Relaxed structures: amorphous Co68B17Nb15

A learned potential made each cell by melting and quenching, and DFT then relaxed it at 0 K.

A cell of the glass, with its volume free (17 B, 68 Co and 15 Nb atoms), relaxed in r2SCAN:
100
Lattice="10.2878 0 0 0 10.2878 0 0 0 10.2878" pbc="T T T"
Co 2.196 6.931 0.217
Co 7.294 7.329 0.341
Co 7.502 10.219 0.277
Nb 0.103 10.038 0.544
Co 2.733 9.248 0.571
Co 8.628 2.333 0.667
Co 8.096 5.162 0.736
Co 2.229 1.266 0.755
Co 5.283 8.764 0.753
Co 4.082 2.901 1.092
Co 1.899 3.653 1.088
Co 9.918 6.97 1.101
B 8.642 8.69 1.192
Co 6.249 1.877 1.495
Co 10.01 4.468 1.73
Co 3.561 5.319 1.713
B 1.393 5.728 1.723
B 6.11 10.266 1.918
Co 5.853 6.12 1.983
Co 3.854 7.714 2.074
Co 4.037 0.373 2.236
Co 0.156 2.136 2.266
Co 1.496 7.903 2.273
Co 6.986 8.453 2.34
B 5.271 4.268 2.364
Nb 7.652 3.421 2.727
Co 1.538 10.196 2.747
Nb 8.471 0.363 2.8
Co 2.513 2.063 2.895
Co 9.587 8.43 2.995
Nb 8.067 6.299 3.137
Co 4.816 2.622 3.382
Co 1.704 4.245 3.364
Co 0.194 6.065 3.52
B 9.924 3.897 3.639
Co 2.506 6.455 3.74
Co 5.47 9.567 3.711
Co 3.139 8.828 4.036
Co 6.28 4.686 4.183
Co 3.957 4.79 4.239
Co 6.597 1.347 4.336
Co 9.006 2.275 4.427
Nb 5.254 7.182 4.381
Co 7.618 8.485 4.589
Co 1.039 8.232 4.735
B 9.523 9.204 4.786
Nb 0.691 0.813 4.96
Nb 3.864 0.789 4.972
Co 2.779 2.887 5.019
Co 8.699 4.594 5.107
B 7.297 3.094 5.276
Co 0.615 3.494 5.409
Co 9.316 7.046 5.36
Co 8.469 0.287 5.669
Co 5.14 3.215 5.769
Co 0.985 5.836 5.815
B 5.212 5.339 5.948
Co 7.143 6.235 5.879
Co 3.033 7.101 5.967
B 4.023 8.839 5.991
Nb 6.159 9.587 6.238
Co 2.153 9.576 6.528
Co 6.626 1.681 6.734
Nb 3.042 4.519 6.837
B 1.267 7.709 6.849
Co 9.978 8.984 6.753
B 3.614 2.224 6.883
Co 1.619 2.025 7.046
Nb 9.064 2.467 7.032
B 8.765 5.18 7.01
Co 7.061 4.102 7.085
Co 5.288 7.199 7.082
Co 7.866 8.036 7.073
Co 4.253 0.434 7.484
Co 0.579 4.337 7.655
Co 9.86 6.642 7.785
Co 8.105 0.011 7.996
Co 5.102 4.999 7.992
Co 0.236 0.498 8.083
Co 5.095 2.71 8.212
Co 1.959 6.343 8.203
B 6.17 0.537 8.304
Co 7.301 6.2 8.436
Nb 3.575 8.537 8.432
Co 1.16 8.743 8.713
Co 6.276 8.776 8.807
Co 2.987 2.286 8.999
Co 8.728 4.24 8.953
B 2.056 0.302 9.184
Co 7.189 2.056 9.15
Co 8.932 8.404 9.313
B 8.986 1.052 9.397
Nb 0.499 2.561 9.624
Co 3.112 4.612 9.568
B 9.007 6.341 9.638
B 0.357 7.226 9.572
Nb 4.857 6.585 9.807
Co 0.534 5.201 9.879
Nb 4.71 0.654 10.058
Nb 6.061 4.083 10.228

A cell of the glass, with its volume free (17 B, 68 Co and 15 Nb atoms), relaxed in r2SCAN:
100
Lattice="10.3 0 0 0 10.3 0 0 0 10.3" pbc="T T T"
Co 10.217 1.906 0.179
Co 5.206 8.39 0.289
Co 7.558 7.716 0.426
Nb 9.759 6.57 0.6
Co 0.993 10.081 0.785
Co 8.527 0.449 0.918
B 4.032 6.615 0.911
Co 7.645 5.18 1.014
Co 2.045 6.261 1.015
Co 0.806 4.264 1.122
Co 5.79 3.765 1.353
B 0.961 8.145 1.376
Co 4.588 0.01 1.542
Co 2.066 2.104 1.525
Co 6.439 1.309 1.555
Co 3.355 4.199 1.592
Co 2.96 8.483 1.563
Nb 8.66 3.006 2.022
Co 9.42 8.831 2.001
Co 6.829 9.204 1.996
B 2.558 0.278 2.07
Co 5.827 6.369 2.084
Co 4.291 2.087 2.445
Nb 0.081 0.987 2.838
B 0.83 3.169 2.772
Co 9.733 4.962 2.948
Co 3.594 6.407 2.873
Co 4.964 8.387 3.05
Nb 8.06 7.018 3.204
Co 1.27 9.259 3.166
Co 7.935 0.371 3.364
Co 6.513 2.536 3.436
Co 7.089 4.768 3.354
Nb 0.914 6.913 3.364
Co 1.957 4.603 3.588
Co 5.543 0.385 3.92
Nb 4.647 4.36 3.878
B 3.111 8.011 3.905
Co 3.27 10.049 3.932
B 8.565 2.04 4.181
Nb 2.569 2.142 4.284
Co 0.002 3.008 4.612
Co 6.775 8.778 4.556
Co 5.639 6.629 4.719
Nb 9.344 9.052 4.715
B 7.118 1.396 5.066
Co 0.918 0.409 5.224
Co 9.156 5.231 5.16
Co 2.983 6.33 5.198
Co 7.684 3.405 5.347
B 7.173 5.493 5.3
Co 1.902 8.505 5.447
B 4.322 0.533 5.591
Co 5.28 2.298 5.584
Co 4.385 8.664 5.614
Co 0.108 7.11 5.728
Co 9.024 1.114 5.949
Co 3.344 4.02 5.943
Co 1.18 4.739 5.864
Co 7.916 7.222 6.122
Co 5.713 4.486 6.238
Co 6.291 0.048 6.296
B 3.531 1.959 6.479
B 6.17 8.186 6.485
Co 2.792 0.024 6.778
Co 1.521 2.32 6.777
Co 9.488 3.348 6.865
Nb 4.604 6.319 7.344
Co 7.66 5.171 7.436
Co 1.896 6.78 7.365
B 2.973 8.406 7.422
Nb 0.344 9.195 7.351
Co 8.065 9.369 7.387
Nb 7.015 2.36 7.523
Co 9.985 5.691 7.455
Co 4.861 1.026 7.83
B 2.588 4.791 7.783
B 0.885 4.026 7.852
Co 4.256 3.357 7.956
Co 4.849 8.991 7.963
B 2.947 1.529 8.119
B 0.217 2.411 8.386
Co 6.686 7.573 8.429
Co 8.942 1.127 8.546
Co 9.014 7.333 8.51
Co 1.16 0.637 8.754
Co 6.241 4.219 9.105
Co 1.306 5.573 9.241
Nb 9.23 4.081 9.366
B 7.71 5.967 9.414
Co 3.377 7.396 9.371
Nb 6.658 10.17 9.487
Nb 2.102 3.09 9.57
Co 1.226 8.157 9.586
Co 3.818 4.992 9.677
Co 9.394 9.303 9.7
Nb 3.309 10.112 9.683
Co 4.769 2.191 10.096
Co 7.457 2.438 10.115
Co 5.707 6.211 10.062

A cell of the glass, with its volume free (17 B, 68 Co and 15 Nb atoms), relaxed in r2SCAN:
100
Lattice="10.3096 0 0 0 10.3096 0 0 0 10.3096" pbc="T T T"
B 9.723 5.595 0.027
Co 5.703 9.618 0.184
Co 8.531 2.793 0.315
Co 5.962 2.854 0.378
Co 7.376 6.698 0.441
Co 9.955 9.757 0.428
Co 0.403 3.845 0.604
Nb 3.864 1.39 0.846
Nb 3.594 4.521 1
Co 9.569 7.345 0.964
B 1.92 2.655 1.107
Co 6.288 4.781 1.548
Co 8.613 4.939 1.464
Nb 5.375 7.328 1.68
Nb 7.715 9.216 1.773
Co 9.367 1.149 1.909
Nb 1.426 8.212 1.865
Co 3.688 9.242 1.87
Co 1.572 0.521 2.071
Co 6.25 1.028 2.059
B 9.425 3.327 2.12
Co 3.043 6.538 2.146
Nb 0.669 5.48 2.344
B 2.901 2.61 2.616
Co 7.458 2.998 2.717
Co 4.968 3.059 2.75
Co 0.862 2.802 2.793
Co 9.808 9.197 2.993
Nb 7.816 6.379 3.178
Co 5.037 5.357 3.378
Co 3.821 0.902 3.529
B 9.299 2.343 3.581
Co 2.701 4.46 3.586
B 2.007 1.484 3.878
Co 9.369 4.42 3.943
Nb 5.575 9.596 3.896
Co 8.018 0.615 3.956
Co 2.112 9.395 4.029
Co 4.081 7.666 4.063
Co 0.148 0.826 4.326
Co 2.046 6.65 4.428
Co 10.009 7.283 4.443
Co 7.66 8.421 4.412
Co 6.063 1.874 4.503
Co 6.941 4.189 4.754
B 0.742 5.213 4.782
Co 3.717 2.829 4.895
B 3.794 5.709 4.893
B 9.301 9.414 4.88
Co 1.107 3.043 5.022
Co 5.989 6.638 5.073
Co 8.742 2.569 5.453
B 6.951 0.07 5.654
Co 8.413 5.995 5.762
B 2.081 8.061 5.762
Co 2.257 1.051 5.863
Co 0.599 9.324 6.036
Co 3.503 9.41 5.954
Co 5.048 4.537 6.071
Co 2.43 4.719 6.101
Co 4.86 0.886 6.273
B 0.272 1.414 6.283
Co 5.84 8.632 6.267
Co 8.845 0.392 6.41
Co 10.083 4.291 6.376
Co 6.758 2.229 6.768
Nb 0.652 6.603 6.875
Nb 3.883 6.963 6.913
Nb 8.431 8.264 6.86
Co 3.769 2.876 7.236
Co 7.937 4.273 7.27
Co 6.486 6.089 7.338
Co 1.294 2.74 7.412
Co 2.159 8.523 7.91
Co 0.567 0.212 7.999
B 1.654 4.697 7.999
Nb 6.814 10.214 8.015
Nb 9.204 2.164 8.208
Co 4.461 9.28 8.203
Co 5.753 3.811 8.28
Co 3.648 5.011 8.422
Nb 2.864 0.919 8.452
Co 10.121 4.446 8.749
Co 8.798 6.472 8.662
B 9.047 10.085 8.686
Co 0.01 8.331 8.839
Co 5.239 1.427 8.87
Co 6.05 7.676 8.851
B 7.071 2.413 9.001
B 4.192 3.095 9.385
Co 2.222 3.328 9.495
Co 7.591 4.604 9.564
Co 8.062 8.608 9.642
Nb 1.558 6.353 9.731
Co 5.417 5.615 9.783
Co 3.769 7.57 10.004
Co 1.883 9.508 10.073
B 3.816 9.607 10.083
Co 7.731 0.725 10.216
Co 0.725 1.484 10.193

A cell of the glass, with its volume free (17 B, 68 Co and 15 Nb atoms), relaxed in r2SCAN:
100
Lattice="10.289 0 0 0 10.289 0 0 0 10.289" pbc="T T T"
Co 5.204 3.987 0.063
B 8.555 6.586 0.087
Co 2.528 0.488 0.211
Co 7.77 8.369 0.422
Nb 6.059 10.237 0.479
Nb 1.421 5.113 0.665
Co 3.863 5.829 0.758
Co 0.231 1.132 0.971
Co 6.646 5.948 1.01
Co 10.233 7.252 0.954
Co 3.69 8.589 0.966
B 6.925 3.94 1.201
Co 9.088 5.036 1.278
Co 1.219 9.279 1.433
Co 3.169 2.996 1.483
Co 8.57 2.772 1.555
B 7.989 0.871 1.666
Co 9.199 9.459 1.823
Co 0.736 3.138 1.894
Co 6.06 8.105 2.005
Co 4.294 0.724 2.112
Co 6.126 2.152 2.059
Co 8.347 7.129 2.457
Co 2.087 7.319 2.457
B 2.836 9.451 2.596
Co 2.025 1.094 2.691
Nb 5.065 4.388 2.821
Co 4.404 6.763 2.801
B 0.119 8.014 2.825
B 4.548 9.052 2.786
Co 0.272 5.811 2.976
Co 7.461 4.685 3.113
Co 2.597 4.973 3.064
B 6.503 6.522 3.186
Nb 6.995 9.855 3.365
Nb 9.868 0.918 3.513
Co 9.622 3.84 3.548
Co 7.831 2.188 3.683
Co 3.825 2.333 3.936
Co 1.291 9.414 3.938
Co 1.643 3.097 3.966
Co 9.105 8.772 4.186
Co 3.704 10.09 4.346
Co 5.831 1.4 4.514
Co 5.321 8.223 4.471
Co 0.622 7.301 4.715
B 1.817 1.064 4.816
Co 5.784 5.84 4.9
Nb 3.156 6.799 4.935
Nb 8.764 5.931 4.98
Co 3.805 4.315 5.27
Co 1.135 4.92 5.401
Nb 6.959 3.542 5.522
Co 8.139 0.552 5.599
Nb 9.898 2.801 5.635
Co 7.399 8.258 5.632
Co 1.967 8.856 6.029
B 4.004 8.773 6.095
Co 2.315 2.66 6.161
Co 5.562 10.023 6.177
Co 4.623 2.175 6.365
Co 9.76 8.953 6.433
Co 3.096 0.48 6.501
Co 0.589 0.712 6.511
B 6.61 1.44 6.6
B 4.536 5.66 6.716
B 2.701 5.265 6.8
Co 5.56 7.563 6.896
Co 6.788 5.534 6.989
Co 9.221 4.565 7.098
Nb 0.867 6.778 7.225
Co 8.689 6.955 7.199
Co 3.3 7.302 7.504
Co 3.894 3.893 7.829
Nb 8.497 1.967 7.937
Nb 7.397 9.429 7.917
Co 6.093 3.282 7.963
Nb 1.161 3.719 8.061
Co 1.502 9.44 8.212
B 9.731 10.13 8.193
Co 5.756 1.027 8.358
Co 2.913 1.723 8.449
Nb 4.124 9.462 8.538
Co 5.135 5.781 8.786
Co 0.617 1.31 8.945
Co 2.611 5.606 8.92
Co 7.235 7.017 8.86
Co 9.563 8.261 9.049
Co 10.055 5.784 9.221
Nb 7.757 4.603 9.259
B 3.675 7.243 9.544
B 3.055 3.67 9.731
Co 1.753 7.814 9.807
B 0.338 9.743 9.941
Co 8.699 0.361 9.983
Co 9.826 3.237 9.951
Co 5.516 7.828 9.994
Co 7.048 2.235 10.051
Co 4.472 1.838 10.152
B 1.635 2.61 10.24
